Relaxed point defects in SnMgGa2Li4O8 (P43212)

Each is one defect in a periodic cell, named by the atoms that it adds and removes. Nearby atoms may have rearranged, and its site needn't be the most stable one. Unless it was free, the lattice is the bulk crystal's, which may come from another functional.

One interstitial H atom (Ga16HLi32Mg8O64Sn8, charge +1), loosely relaxed in r2SCAN:
129
Lattice="0 8.4067 -8.4024 8.4067 0 -8.4024 -8.4067 0 -8.4024" pbc="T T T"
O -0.977 5.259 -21.08
Mg -1.086 7.317 -20.995
O 1.011 7.261 -21.035
Ga 1 5.261 -20.943
Li 3.167 7.343 -20.944
O -3.136 7.438 -20.911
O 1.053 5.174 -18.989
Li -1.027 5.26 -18.958
Ga -3.199 7.359 -18.958
Mg 3.107 5.295 -18.907
O -3.192 5.357 -18.872
Li 1.083 7.266 -18.891
O -1.15 7.416 -18.904
O -0.983 3.119 -18.808
Ga 1.058 3.201 -18.846
O 3.224 7.348 -18.822
O -5.179 7.366 -18.824
O 0.973 3.148 -16.892
Li 1.06 5.223 -16.864
O -3.226 7.334 -16.911
O 5.189 7.332 -16.909
Ga -5.266 7.414 -16.865
Ga 3.15 7.403 -16.866
O -1.018 1.145 -16.841
Mg 1.091 1.098 -16.804
Li 3.101 3.112 -16.797
O -3.037 3.197 -16.801
Sn -3.17 5.257 -16.801
Sn 5.244 5.265 -16.803
O -5.224 5.378 -16.827
O 3.197 5.374 -16.818
Li -1.035 7.323 -16.809
O -7.277 7.42 -16.784
O 1.149 7.399 -16.774
Li 7.298 7.437 -16.774
Ga -0.999 3.147 -16.748
O -1.089 5.18 -16.704
O -1.054 3.227 -14.793
Li 1.038 3.158 -14.782
O -5.287 7.425 -14.816
O 3.127 7.429 -14.807
O 1.162 1.001 -14.719
Li -1.076 1.105 -14.696
Mg -3.106 3.108 -14.703
O 3.19 3.058 -14.673
Li -5.262 5.242 -14.712
O -3.061 5.209 -14.739
O 5.357 5.214 -14.737
Li 3.152 5.252 -14.707
O -1.001 7.242 -14.692
O 7.404 7.242 -14.685
Sn -7.354 7.353 -14.706
Sn 1.052 7.36 -14.704
O -3.212 1.051 -14.614
Ga -1.063 5.203 -14.65
Ga 7.354 5.206 -14.63
O -7.436 5.272 -14.601
O 0.979 5.286 -14.601
Li -3.166 7.367 -14.638
Li 5.259 7.37 -14.613
Ga -3.131 1.004 -12.655
O -5.171 1.079 -12.702
O 3.22 1.085 -12.706
Li -1.046 3.162 -12.721
O -0.977 5.254 -12.691
O -1.126 1.026 -12.553
Li 1.048 1.047 -12.629
O -3.192 3.034 -12.614
O 5.211 3.038 -12.616
Sn -5.247 3.159 -12.608
Sn 3.165 3.162 -12.612
Li 7.297 3.191 -12.612
O -5.376 5.204 -12.591
O 3.031 5.211 -12.585
Li -3.119 5.298 -12.616
Ga 0.997 5.273 -12.556
Li 5.299 5.32 -12.602
Mg -1.105 7.31 -12.607
O 1.009 7.267 -12.633
O -7.332 3.213 -12.499
O 1.08 3.23 -12.513
O -3.158 7.421 -12.528
Li 3.194 7.356 -12.542
O -3.107 0.995 -10.59
O 5.274 0.977 -10.617
Li 5.312 3.192 -10.553
Li -1.083 5.243 -10.626
O 1.048 5.179 -10.591
Ga -3.207 7.347 -10.574
Li 1.141 7.412 -10.576
Li 3.137 0.983 -10.497
Sn -1.035 1.056 -10.487
O -7.409 1.16 -10.491
Li -3.202 3.148 -10.495
O -5.351 3.19 -10.539
Ga 1.07 3.218 -10.513
O 3.053 3.199 -10.538
O -3.193 5.344 -10.467
Mg 3.109 5.311 -10.501
O -1.175 7.397 -10.519
Li -5.246 1.047 -10.428
O 1.019 1.222 -10.445
O -0.924 3.141 -10.327
Li 0.826 5.553 -8.701
Li 3.446 2.88 -8.595
Mg 1.122 1.065 -8.382
O -0.964 1.189 -8.416
O -3.059 3.204 -8.382
O 1.046 3.164 -8.433
O -5.262 0.981 -8.321
Li -3.204 1.047 -8.337
O 3.168 0.969 -8.32
Li 5.29 0.989 -8.3
Ga -1.078 3.149 -8.319
O -1.077 5.163 -8.292
H 1.589 3.779 -7.905
Ga -5.21 1.054 -6.365
Ga 3.219 1.053 -6.354
O -1.061 3.219 -6.38
Li -1.146 1.04 -6.309
O 1.174 1.003 -6.308
O 3.192 3.044 -6.274
Mg -3.119 3.108 -6.29
O -3.234 1.052 -6.22
Li 0.867 2.961 -6.052
Ga -3.149 0.987 -4.263
O -1.151 1.005 -4.176
Li 1.072 1 -4.163
Sn -1.058 1.039 -2.11

One interstitial H atom (Ga16HLi32Mg8O64Sn8, charge -1), loosely relaxed in r2SCAN:
129
Lattice="0 8.4067 -8.4024 8.4067 0 -8.4024 -8.4067 0 -8.4024" pbc="T T T"
O -0.966 5.259 -21.089
Mg -1.085 7.307 -21.01
O 1.021 7.261 -21.041
Ga 1.012 5.259 -20.94
O -3.137 7.415 -20.937
Li 3.174 7.351 -20.914
O 1.055 5.18 -18.99
Li -1.025 5.262 -18.96
Ga -3.201 7.346 -18.978
Ga 5.189 7.355 -18.952
O -3.193 5.345 -18.879
Mg 3.109 5.303 -18.897
Li 1.105 7.307 -18.872
O -1.167 7.415 -18.929
O -0.967 3.118 -18.819
Ga 1.072 3.21 -18.847
O -5.177 7.356 -18.832
O 3.243 7.353 -18.829
O 0.984 3.147 -16.892
Li 1.053 5.272 -16.855
O -3.22 7.317 -16.922
O 1.225 7.322 -16.878
O 5.181 7.337 -16.897
Ga -5.245 7.408 -16.876
Ga 3.134 7.408 -16.852
O -0.994 1.142 -16.849
Ga -0.991 3.147 -16.761
Li 3.122 3.14 -16.807
O -3.023 3.174 -16.814
Sn -3.157 5.233 -16.8
O 3.213 5.349 -16.818
Sn 5.249 5.267 -16.798
O -5.209 5.374 -16.837
Li -1.091 7.341 -16.795
O -7.249 7.397 -16.779
O -1.09 5.157 -16.723
O -1.048 3.195 -14.794
Li 1.044 3.166 -14.78
O -5.265 7.427 -14.817
O 3.06 7.427 -14.813
Sn 0.88 7.471 -14.76
O 1.18 0.999 -14.729
Li -1.083 1.087 -14.713
O -5.154 3.095 -14.67
Mg -3.105 3.082 -14.712
O 3.192 3.054 -14.68
O -3.125 5.123 -14.744
Li -5.216 5.21 -14.706
O 5.368 5.231 -14.73
Li 3.068 5.335 -14.715
O 7.423 7.238 -14.694
Sn -7.337 7.354 -14.71
Ga -1.089 5.128 -14.587
Ga 7.363 5.201 -14.642
O -7.417 5.28 -14.599
O 0.958 5.325 -14.601
Li -3.14 7.323 -14.592
Li 5.247 7.365 -14.632
O -1.218 6.981 -14.525
Ga -3.145 0.991 -12.66
O 3.226 1.083 -12.716
O 0.968 7.281 -12.666
O -1.136 1.003 -12.6
Li 1.071 1.049 -12.611
O -5.127 1.082 -12.649
O -3.182 3.032 -12.613
O 5.206 3.039 -12.625
Sn -5.24 3.154 -12.612
Li -1.05 3.175 -12.627
Sn 3.156 3.165 -12.612
O -5.365 5.209 -12.578
O -0.97 5.173 -12.607
O 3.039 5.218 -12.601
Li -3.116 5.264 -12.593
Ga 0.998 5.282 -12.571
Li 5.293 5.312 -12.615
Mg -1.134 7.249 -12.565
Li 3.14 7.362 -12.61
O -7.319 3.235 -12.487
O 1.095 3.219 -12.516
O -3.181 7.429 -12.491
O -3.123 0.973 -10.631
O 5.291 0.992 -10.606
Li -1.028 5.22 -10.592
O 1.074 5.194 -10.598
Li -5.235 1.03 -10.469
Sn -1.048 1.072 -10.546
O -7.394 1.164 -10.495
O 1.002 1.179 -10.487
O -5.34 3.199 -10.536
Li -3.156 3.172 -10.507
O -0.965 3.162 -10.453
Ga 1.062 3.216 -10.454
O 3.063 3.199 -10.544
Li 5.249 3.151 -10.506
Mg 3.115 5.305 -10.517
O -3.19 5.354 -10.464
Li 1.109 7.311 -10.524
O -1.174 7.403 -10.505
Li 3.135 1.033 -10.411
O -1.124 1.268 -8.541
O 0.971 3.157 -8.495
Li 1.074 5.238 -8.483
Mg -7.296 1.095 -8.412
Li -3.158 1.07 -8.359
Mg 1.059 1.086 -8.357
Li 5.227 1.058 -8.363
Li 3.102 3.084 -8.397
O -3.054 3.231 -8.388
Ga -1.006 3.183 -8.374
Li -1.035 7.363 -8.407
O -5.244 0.977 -8.328
O 3.153 0.985 -8.338
O -1.073 5.194 -8.302
H -0.234 0.087 -7.18
Ga 3.234 1.049 -6.367
Ga -5.189 1.057 -6.373
Li 1.067 3.131 -6.363
O -1.058 3.234 -6.394
Mg -3.119 3.13 -6.309
O 5.19 1.035 -6.221
O -3.221 1.065 -6.215
Li -1.163 1.213 -6.229
O 1.37 1.163 -6.196
Ga -3.154 0.99 -4.257
Li -1.046 3.187 -4.255
O -1.156 0.996 -4.184
Li 1.099 1.044 -4.212
Sn -1.038 1.046 -2.117

One interstitial H atom (Ga16HLi32Mg8O64Sn8, charge +1), loosely relaxed in HSE06:
129
Lattice="0 8.4067 -8.4024 8.4067 0 -8.4024 -8.4067 0 -8.4024" pbc="T T T"
Mg -1.084 7.319 -20.995
O 1.013 7.256 -21.043
Ga 1 5.261 -20.945
Li 3.168 7.34 -20.943
O -3.137 7.445 -20.903
O 1.051 5.17 -18.996
Li -1.025 5.261 -18.962
Ga -3.198 7.36 -18.955
Mg 3.108 5.293 -18.907
O -3.188 5.362 -18.864
Li 1.084 7.261 -18.891
O -1.151 7.427 -18.903
O -0.982 3.113 -18.807
Ga 1.056 3.2 -18.849
O 3.228 7.348 -18.816
O -5.175 7.366 -18.819
O 0.968 3.149 -16.899
Li 1.061 5.222 -16.867
O -3.225 7.328 -16.912
O 5.188 7.325 -16.909
Ga -5.262 7.412 -16.865
Ga 3.153 7.403 -16.865
Mg 1.089 1.098 -16.804
O -1.021 1.151 -16.848
Ga -1 3.148 -16.75
Li 3.099 3.109 -16.796
O -3.036 3.208 -16.803
Sn -3.165 5.259 -16.802
Sn 5.247 5.265 -16.801
O -5.211 5.381 -16.825
O 3.209 5.377 -16.816
Li -1.033 7.322 -16.809
O -7.271 7.416 -16.775
O 1.156 7.397 -16.764
Li 7.296 7.442 -16.773
O -1.094 5.178 -16.703
O -1.053 3.23 -14.8
Li 1.037 3.158 -14.785
O -5.295 7.428 -14.818
O 3.12 7.432 -14.808
O 1.165 0.991 -14.717
Li -1.078 1.108 -14.695
Mg -3.107 3.109 -14.702
O 3.188 3.054 -14.665
Li -5.265 5.238 -14.715
O -3.054 5.214 -14.747
Ga -1.06 5.204 -14.651
O 5.362 5.218 -14.744
Li 3.152 5.253 -14.707
O -0.99 7.239 -14.694
O 7.413 7.239 -14.686
Sn -7.357 7.352 -14.705
Sn 1.053 7.358 -14.702
O -3.216 1.05 -14.607
Ga 7.354 5.205 -14.632
O -7.437 5.279 -14.598
O 0.978 5.292 -14.598
Li -3.168 7.367 -14.634
Li 5.258 7.372 -14.609
Ga -3.134 1.007 -12.653
O -5.17 1.085 -12.702
O 3.221 1.092 -12.707
Li -1.047 3.163 -12.727
O -0.971 5.253 -12.697
O 7.433 5.257 -12.684
Li 1.046 1.045 -12.63
O -3.201 3.033 -12.611
O 5.2 3.038 -12.616
Sn -5.246 3.155 -12.605
Sn 3.163 3.16 -12.611
Li 7.294 3.193 -12.613
O -5.379 5.193 -12.592
O 3.029 5.201 -12.587
Li -3.118 5.302 -12.618
Ga 1 5.272 -12.557
Li 5.302 5.324 -12.601
Mg -1.104 7.311 -12.607
O 1.012 7.262 -12.64
O -1.133 1.03 -12.544
O -7.325 3.215 -12.5
O 1.087 3.232 -12.513
O -3.16 7.425 -12.522
Li 3.196 7.356 -12.54
O -3.098 0.993 -10.591
O 5.281 0.974 -10.62
Li 5.316 3.194 -10.556
Li -1.085 5.242 -10.632
O 1.046 5.175 -10.597
Ga -3.207 7.347 -10.572
Li 1.147 7.416 -10.578
Li 3.136 0.978 -10.499
Sn -1.035 1.057 -10.487
O -7.419 1.162 -10.494
Li -3.205 3.147 -10.495
O -5.357 3.187 -10.546
Ga 1.068 3.217 -10.517
O 3.048 3.196 -10.547
O -3.19 5.349 -10.458
Mg 3.11 5.308 -10.5
O -1.18 7.408 -10.519
Li -5.244 1.046 -10.425
O 1.01 1.226 -10.447
O -0.921 3.135 -10.324
Li 0.817 5.559 -8.711
Li 3.451 2.871 -8.604
Mg 1.122 1.066 -8.382
O -0.967 1.194 -8.423
O -3.057 3.214 -8.383
O 1.047 3.167 -8.435
O -5.261 0.976 -8.313
Li -3.207 1.044 -8.334
O 3.171 0.965 -8.312
Li 5.291 0.985 -8.295
Ga -1.081 3.15 -8.32
O -1.083 5.162 -8.292
H 1.587 3.773 -7.91
Ga -5.21 1.055 -6.362
Ga 3.219 1.054 -6.35
O -1.061 3.223 -6.386
Li -1.152 1.038 -6.309
O 1.178 0.993 -6.305
O 3.191 3.041 -6.263
Mg -3.12 3.11 -6.29
O -3.239 1.051 -6.214
Li 0.861 2.954 -6.049
Ga -3.153 0.988 -4.262
O -1.159 1.007 -4.167
Li 1.073 0.999 -4.161
Sn -1.059 1.042 -2.108

One interstitial H atom (Ga16HLi32Mg8O64Sn8, charge -1), loosely relaxed in HSE06:
129
Lattice="0 8.4067 -8.4024 8.4067 0 -8.4024 -8.4067 0 -8.4024" pbc="T T T"
O -0.961 5.258 -21.095
O 1.023 7.256 -21.051
Mg -1.083 7.309 -21.011
Ga 1.013 5.261 -20.942
O -3.139 7.42 -20.932
Li 3.175 7.35 -20.911
O 1.054 5.176 -18.997
Li -1.023 5.261 -18.959
Ga -3.199 7.345 -18.978
Ga 5.192 7.355 -18.953
O -3.19 5.35 -18.872
Mg 3.111 5.302 -18.896
Li 1.106 7.304 -18.869
O -1.17 7.423 -18.928
O -0.965 3.109 -18.819
Ga 1.07 3.209 -18.849
O -5.171 7.356 -18.827
O 3.249 7.354 -18.823
O -0.996 1.148 -16.856
O 0.979 3.148 -16.898
Li 1.053 5.272 -16.858
O -3.221 7.307 -16.925
O 1.228 7.32 -16.87
O 5.178 7.33 -16.899
Ga -5.244 7.407 -16.875
Ga 3.134 7.405 -16.851
Ga -0.994 3.148 -16.764
Li 3.12 3.138 -16.807
O -3.022 3.183 -16.816
Sn -3.157 5.232 -16.801
O 3.225 5.35 -16.817
Sn 5.253 5.268 -16.797
O -5.198 5.374 -16.837
Li -1.096 7.341 -16.793
O -7.243 7.394 -16.771
O -1.098 5.153 -16.723
O -1.047 3.202 -14.8
Li 1.044 3.165 -14.782
O -3.119 5.125 -14.753
O -5.274 7.429 -14.82
O 3.048 7.428 -14.815
Sn 0.876 7.47 -14.761
O 1.184 0.988 -14.726
Li -1.084 1.09 -14.709
O -5.158 3.09 -14.661
Mg -3.107 3.083 -14.713
O 3.19 3.05 -14.673
Li -5.212 5.207 -14.707
O 5.374 5.235 -14.737
Li 3.065 5.339 -14.716
O 7.432 7.237 -14.695
Sn -7.338 7.352 -14.709
Ga -1.085 5.129 -14.587
O -7.419 5.286 -14.597
O 0.959 5.333 -14.601
Li -3.14 7.322 -14.59
Li 5.247 7.366 -14.631
O -1.216 6.978 -14.531
Ga -3.148 0.994 -12.657
O 3.228 1.09 -12.716
O 0.971 7.279 -12.676
O -1.145 1.006 -12.589
Li 1.071 1.05 -12.61
O -5.125 1.089 -12.649
O -3.191 3.033 -12.612
O 5.198 3.039 -12.622
Sn -5.239 3.151 -12.612
Li -1.051 3.177 -12.623
Sn 3.157 3.163 -12.614
O -5.368 5.198 -12.579
O -0.965 5.168 -12.609
O 3.036 5.206 -12.603
Li -3.115 5.265 -12.592
Ga 0.999 5.285 -12.574
Li 5.295 5.316 -12.616
Mg -1.132 7.251 -12.568
Li 3.142 7.361 -12.611
O -7.31 3.238 -12.486
O 1.103 3.224 -12.514
O -3.182 7.432 -12.486
O -3.117 0.971 -10.633
O 5.299 0.989 -10.609
O 3.058 3.196 -10.553
Li -1.027 5.217 -10.595
O 1.075 5.19 -10.606
Li -5.235 1.028 -10.469
Sn -1.046 1.069 -10.541
O -7.403 1.166 -10.496
O 0.993 1.182 -10.486
Li 5.248 3.149 -10.506
O -5.347 3.198 -10.545
Li -3.158 3.173 -10.507
Ga 1.062 3.215 -10.456
Mg 3.116 5.304 -10.518
O -3.187 5.359 -10.455
Li 1.113 7.309 -10.524
O -1.176 7.413 -10.507
Li 3.134 1.031 -10.407
O -0.963 3.154 -10.45
O -1.122 1.269 -8.548
O 0.97 3.157 -8.501
Li 1.075 5.236 -8.487
Mg -7.297 1.094 -8.411
Li -3.155 1.07 -8.357
Mg 1.059 1.084 -8.357
Li 5.227 1.058 -8.363
Li 3.101 3.081 -8.398
O -3.051 3.239 -8.39
Ga -1.005 3.182 -8.371
Li -1.034 7.363 -8.409
O -5.242 0.972 -8.322
O 3.156 0.981 -8.333
O -1.08 5.189 -8.301
H -0.243 0.102 -7.184
Ga 3.234 1.048 -6.366
Ga -5.188 1.056 -6.371
Li 1.068 3.13 -6.364
O -1.058 3.238 -6.396
Mg -3.121 3.132 -6.308
O 5.183 1.033 -6.215
O -3.224 1.066 -6.21
Li -1.167 1.22 -6.224
O 1.373 1.156 -6.194
Ga -1.043 5.202 -6.241
Ga -3.156 0.991 -4.257
Li -1.046 3.191 -4.253
O -1.164 1.001 -4.173
Li 1.1 1.043 -4.212
Sn -1.037 1.045 -2.116

One interstitial H atom (Ga16HLi32Mg8O64Sn8, atomic moments summing to 0.8 μB), loosely relaxed in HSE06:
129
Lattice="0 8.4067 -8.4024 8.4067 0 -8.4024 -8.4067 0 -8.4024" pbc="T T T"
O -1 7.265 -23.059
Sn 1.043 7.355 -23.095
O -0.982 5.27 -21.069
Mg -1.093 7.319 -20.986
O 1.018 7.261 -21.028
Ga 0.993 5.263 -20.935
Li 3.162 7.334 -20.944
O -3.157 7.432 -20.903
O 1.046 5.171 -18.985
Li -1.031 5.276 -18.96
Ga -3.204 7.354 -18.954
Mg 3.103 5.292 -18.9
O -3.198 5.354 -18.858
Li 1.073 7.27 -18.882
O -1.165 7.412 -18.917
O -0.989 3.11 -18.801
Ga 1.047 3.2 -18.844
O 3.225 7.344 -18.825
O -5.186 7.355 -18.813
O 0.958 3.145 -16.894
Li 1.058 5.224 -16.856
O -3.242 7.315 -16.906
O 5.169 7.338 -16.915
Ga -5.274 7.404 -16.861
Ga 3.145 7.406 -16.866
O -1.027 1.143 -16.845
Mg 1.083 1.094 -16.801
O -3.043 3.197 -16.798
Sn -3.171 5.248 -16.796
Sn 5.244 5.274 -16.788
O -5.216 5.375 -16.813
O 3.202 5.388 -16.815
O -7.275 7.409 -16.764
Li -1.049 7.38 -16.806
O 1.163 7.399 -16.763
Li 7.29 7.399 -16.766
Ga -1.008 3.142 -16.742
O -1.101 5.172 -16.698
O -1.06 3.227 -14.795
Li 1.027 3.152 -14.764
O -5.3 7.426 -14.81
O 3.112 7.433 -14.793
O 1.164 0.994 -14.716
Li -1.087 1.093 -14.665
O 3.187 3.049 -14.669
Mg -3.112 3.105 -14.69
Li -5.277 5.228 -14.699
O -3.059 5.211 -14.74
O 5.326 5.232 -14.72
Li 3.154 5.272 -14.699
O -0.997 7.239 -14.686
Sn 1.046 7.366 -14.706
O -3.223 1.045 -14.602
O -5.202 3.043 -14.632
Ga -1.062 5.2 -14.649
Ga 7.333 5.224 -14.619
O -7.442 5.29 -14.569
O 0.972 5.297 -14.604
Li -3.172 7.362 -14.631
Li 5.241 7.368 -14.59
O -5.18 1.079 -12.693
O 3.222 1.085 -12.712
Li 7.315 3.186 -12.656
O -0.976 5.263 -12.702
Ga -3.139 0.998 -12.648
O -1.143 0.99 -12.562
Li 1.031 1.061 -12.625
O -3.209 3.028 -12.603
O 5.198 3.033 -12.618
Sn -5.254 3.15 -12.587
Li -1.058 3.169 -12.637
Sn 3.156 3.165 -12.618
O -5.376 5.193 -12.579
O 3.026 5.213 -12.591
Li -3.129 5.304 -12.62
Ga 0.996 5.266 -12.556
Li 5.289 5.333 -12.604
Mg -1.104 7.31 -12.604
O 1.004 7.264 -12.643
O -7.33 3.22 -12.494
O 1.1 3.237 -12.526
O -3.163 7.421 -12.525
Li 3.185 7.353 -12.547
O -3.117 0.978 -10.597
O 5.275 0.972 -10.625
O -0.946 3.119 -10.554
O 3.079 3.197 -10.583
Li 5.316 3.207 -10.582
Li -1.097 5.203 -10.649
O 1.04 5.183 -10.595
Ga -3.21 7.346 -10.572
Li 1.141 7.404 -10.577
Li 3.111 0.954 -10.547
Sn -1.038 1.062 -10.487
O -7.426 1.16 -10.49
O -5.366 3.186 -10.531
Li -3.145 3.162 -10.514
Ga 1.051 3.22 -10.483
O -3.194 5.348 -10.455
Mg 3.103 5.3 -10.503
O -1.187 7.41 -10.522
Li -5.237 1.04 -10.422
O 1.022 1.216 -10.44
Li 3.47 2.77 -8.699
Li 0.772 5.519 -8.682
O 1.379 3.207 -8.464
O -0.998 1.066 -8.422
Mg 1.128 1.104 -8.381
Li -5.28 3.095 -8.4
O -3.09 3.221 -8.364
O 3.188 0.94 -8.304
O -5.266 0.969 -8.312
Li -3.188 1.014 -8.327
Li 5.297 0.956 -8.271
Ga -1.107 3.125 -8.271
H 1.986 3.904 -8.151
O -1.112 5.286 -8.24
Ga -5.212 1.052 -6.362
Li -1.149 1.036 -6.306
O 1.174 1.007 -6.312
Ga 3.211 1.061 -6.345
Mg -3.133 3.12 -6.277
O -1.088 3.245 -6.311
O -3.239 1.049 -6.213
Li 0.936 3.074 -6.188
Ga -3.154 0.989 -4.263
O -1.161 1.002 -4.165
Li 1.053 1.033 -4.186
Sn -1.065 1.042 -2.105
